Relaxed crystal structures

LiMn3O6 (C2/m), relaxed in r2SCAN:
{"group": "C2/m", "cell": {"a": 5.131, "b": 8.466, "c": 5.203, "beta": 109.87}, "sites": [["Li", "2c", 0, 0, 0.5], ["Mn", "2b", 0, 0.5, 0], ["Mn", "4g", 0, 0.1663, 0], ["O", "4i", 0.1965, 0, 0.2169], ["O", "8j", 0.2426, 0.3347, 0.1933]]}
